Relaxed point defects in V3MoO6 (R3)

Each is one defect in a periodic cell, named by the atoms that it adds and removes. Nearby atoms may have rearranged, and its site needn't be the most stable one. Unless it was free, the lattice is the bulk crystal's, which may come from another functional.

One Mo vacancy (Mo7O48V24), relaxed in r2SCAN+U:
79
Lattice="5.0983 -8.8305 0 -10.1966 0 0 20.3932 -11.774 -9.4161" pbc="T T T"
V 12.926 -16.056 -9.388
V 17.639 -16.1 -9.388
V 15.32 -11.997 -9.388
V 10.197 -11.774 -9.38
Mo 17.856 -19.117 -8.954
Mo 22.923 -19.13 -8.954
Mo 20.401 -14.735 -8.954
O 11.923 -17.453 -7.992
O 16.963 -17.465 -8.025
O 14.193 -16.342 -7.994
O 19.35 -16.27 -7.992
O 17.253 -14.86 -7.994
O 12.081 -14.789 -8.025
O 9.394 -13.068 -7.959
O 14.439 -12.951 -7.994
O 16.84 -11.899 -8.025
O 11.719 -11.822 -7.959
O 9.477 -10.432 -7.959
O 14.612 -10.43 -7.992
V 20.393 -17.661 -7.091
V 15.255 -17.633 -7.062
V 17.84 -13.295 -7.062
V 12.79 -13.225 -7.062
V 12.764 -16.164 -6.613
V 17.813 -16.186 -6.613
V 10.197 -11.774 -6.567
V 15.307 -11.802 -6.613
O 13.571 -14.635 -5.659
O 6.032 -13.266 -5.659
O 11.156 -13.281 -5.668
O 8.412 -11.852 -5.668
O 5.901 -10.214 -5.708
O 11.022 -10.189 -5.668
O 3.499 -8.834 -5.708
O 5.895 -7.444 -5.708
O 10.987 -7.421 -5.659
O 8.477 -14.613 -5.636
O 13.516 -11.844 -5.636
O 8.598 -8.865 -5.636
V 2.563 -10.304 -4.7
V 7.642 -10.29 -4.7
V 0 -5.887 -4.658
V 5.09 -5.898 -4.7
Mo 5.098 -8.831 -4.284
Mo 7.652 -13.24 -4.236
Mo 12.739 -13.245 -4.236
Mo 10.199 -8.837 -4.236
O 6.816 -11.562 -3.271
O 4.094 -10.378 -3.26
O 1.874 -8.952 -3.271
O 6.94 -8.927 -3.26
O 4.26 -7.187 -3.26
O 6.605 -5.977 -3.271
O 1.717 -11.594 -3.212
O 9.182 -10.377 -3.212
O -0.813 -7.175 -3.228
O 1.522 -5.947 -3.228
O -0.709 -4.538 -3.228
O 4.396 -4.521 -3.212
V -2.54 -7.35 -2.31
V 2.537 -7.355 -2.31
V 0.003 -2.956 -2.31
V -5.098 -2.944 -2.216
V 2.569 -10.297 -1.889
V 7.633 -10.287 -1.889
V 5.093 -5.907 -1.889
V 0 -5.887 -1.809
O 3.371 -8.743 -0.958
O -4.158 -7.378 -0.958
O -4.171 -4.368 -1.013
O -6.796 -3.034 -1.013
O 0.788 -1.54 -0.958
O -4.328 -1.428 -1.013
O -1.705 -8.77 -0.911
O 0.905 -7.43 -0.916
O -1.789 -5.899 -0.916
O 3.35 -5.922 -0.911
O 0.884 -4.332 -0.916
O -1.645 -2.969 -0.911

One O vacancy (Mo8O47V24), relaxed in r2SCAN+U:
79
Lattice="5.0983 -8.8305 0 -10.1966 0 0 20.3932 -11.774 -9.4161" pbc="T T T"
V 12.752 -16.178 -9.392
V 17.856 -16.188 -9.408
V 15.307 -11.755 -9.393
V 10.175 -11.74 -9.377
Mo 17.854 -19.137 -8.958
Mo 15.297 -14.705 -8.971
Mo 20.401 -14.714 -8.977
Mo 23.075 -19.129 -8.866
O 11.951 -17.465 -7.958
O 17 -17.484 -7.982
O 14.284 -16.25 -7.963
O 19.37 -16.248 -7.968
O 12.037 -14.83 -7.967
O 17.139 -14.835 -7.987
O 9.394 -13.06 -7.968
O 14.476 -13.048 -7.97
O 11.69 -11.855 -7.989
O 16.833 -11.83 -7.968
O 14.582 -10.41 -7.941
V 15.266 -17.711 -7.113
V 7.634 -13.245 -7.045
V 12.73 -13.227 -7.026
V 5.104 -8.814 -7.035
V 12.741 -16.176 -6.576
V 17.828 -16.186 -6.587
V 15.292 -11.775 -6.578
V 10.146 -11.743 -6.62
O 10.978 -10.21 -5.752
O 8.46 -14.632 -5.678
O 13.572 -14.619 -5.659
O 6.032 -13.263 -5.679
O 11.133 -13.266 -5.661
O 8.43 -11.859 -5.68
O 13.499 -11.828 -5.654
O 5.912 -10.209 -5.664
O 8.593 -8.864 -5.692
O 3.468 -8.847 -5.659
O 5.878 -7.423 -5.66
O 10.982 -7.431 -5.665
V 2.539 -10.282 -4.693
V 7.639 -10.299 -4.691
V 0.008 -5.904 -4.685
V 5.094 -5.868 -4.688
Mo 7.642 -13.258 -4.262
Mo 5.087 -8.829 -4.25
Mo 10.195 -8.838 -4.276
Mo 12.735 -13.251 -4.249
O 1.713 -11.577 -3.288
O 6.83 -11.597 -3.275
O 9.158 -10.37 -3.269
O 1.841 -8.945 -3.263
O 6.938 -8.938 -3.279
O 1.539 -5.968 -3.258
O -0.705 -4.554 -3.267
O 4.378 -4.531 -3.257
O 4.074 -10.357 -3.249
O -0.804 -7.199 -3.245
O 4.28 -7.173 -3.243
O 6.622 -5.954 -3.245
V -2.545 -7.372 -2.328
V 2.549 -7.365 -2.293
V 0.004 -2.954 -2.339
V -5.102 -2.943 -2.336
V 2.546 -10.3 -1.882
V 7.635 -10.298 -1.877
V 0.02 -5.904 -1.865
V 5.101 -5.883 -1.867
O -4.139 -7.406 -0.951
O -4.274 -4.321 -0.964
O 0.814 -4.336 -0.97
O -6.713 -2.969 -0.951
O -1.605 -2.965 -0.973
O 0.794 -1.561 -0.983
O -4.306 -1.543 -0.975
O -1.715 -8.75 -0.948
O 3.388 -8.746 -0.912
O 0.979 -7.392 -0.932
O -1.758 -5.965 -0.945
O 3.344 -5.955 -0.945

One V vacancy (Mo8O48V23, net moment 1 μB), relaxed in r2SCAN+U:
79
Lattice="5.0983 -8.8305 0 -10.1966 0 0 20.3932 -11.774 -9.4161" pbc="T T T"
V 12.75 -16.193 -9.403
V 17.851 -16.207 -9.399
V 15.308 -11.758 -9.401
Mo 17.738 -19.227 -8.955
Mo 23.059 -19.178 -8.95
Mo 15.285 -14.703 -8.951
Mo 20.39 -14.645 -8.95
O 11.926 -17.574 -8.039
O 17.009 -17.54 -7.971
O 14.249 -16.236 -7.959
O 19.375 -16.22 -7.986
O 17.13 -14.879 -7.972
O 12.047 -14.841 -7.971
O 14.5 -13.035 -7.957
O 16.854 -11.816 -7.962
O 14.5 -10.396 -8.034
O 11.851 -11.76 -7.877
O 9.368 -13.155 -7.822
O 9.332 -10.355 -7.841
V 20.383 -17.664 -7.079
V 7.642 -13.262 -7.019
V 12.767 -13.258 -7.004
V 10.19 -8.813 -7.001
V 10.18 -11.796 -6.71
V 12.729 -16.204 -6.59
V 17.838 -16.204 -6.589
V 15.303 -11.768 -6.582
O 11.144 -13.262 -5.671
O 5.928 -10.213 -5.703
O 10.991 -10.229 -5.668
O 3.498 -8.86 -5.696
O 5.88 -7.428 -5.712
O 8.436 -14.655 -5.625
O 13.57 -14.637 -5.647
O 6.035 -13.268 -5.647
O 8.428 -11.856 -5.634
O 13.563 -11.852 -5.639
O 8.579 -8.813 -5.638
O 10.992 -7.439 -5.639
V 2.545 -10.316 -4.686
V 7.671 -10.324 -4.701
V -0.008 -5.902 -4.662
V 5.088 -5.873 -4.695
Mo 12.738 -13.248 -4.251
Mo 5.097 -8.839 -4.297
Mo 7.643 -13.26 -4.233
Mo 10.191 -8.849 -4.238
O 6.843 -11.583 -3.264
O 4.121 -10.368 -3.274
O 1.847 -8.994 -3.289
O 6.954 -8.948 -3.26
O 4.264 -7.203 -3.282
O 6.589 -5.934 -3.294
O 1.734 -11.589 -3.249
O 9.136 -10.358 -3.225
O -0.817 -7.189 -3.221
O 1.507 -5.967 -3.219
O -0.722 -4.556 -3.243
O 4.391 -4.534 -3.236
V 0.005 -2.969 -2.354
V 2.595 -7.367 -2.346
V 7.638 -7.385 -2.344
V -5.09 -2.93 -2.319
V 2.567 -10.291 -1.864
V 5.118 -5.884 -1.871
V 7.562 -10.289 -1.846
V 0.002 -5.886 -1.828
O -1.77 -8.799 -0.967
O 3.167 -8.655 -0.985
O -3.978 -7.234 -0.993
O -6.704 -2.912 -0.979
O -1.594 -2.926 -0.975
O 0.971 -1.637 -1
O 0.96 -7.338 -0.894
O -1.729 -5.987 -0.906
O 3.403 -5.946 -0.927
O -4.252 -4.279 -0.941
O 0.834 -4.303 -0.943
O -4.339 -1.521 -0.938
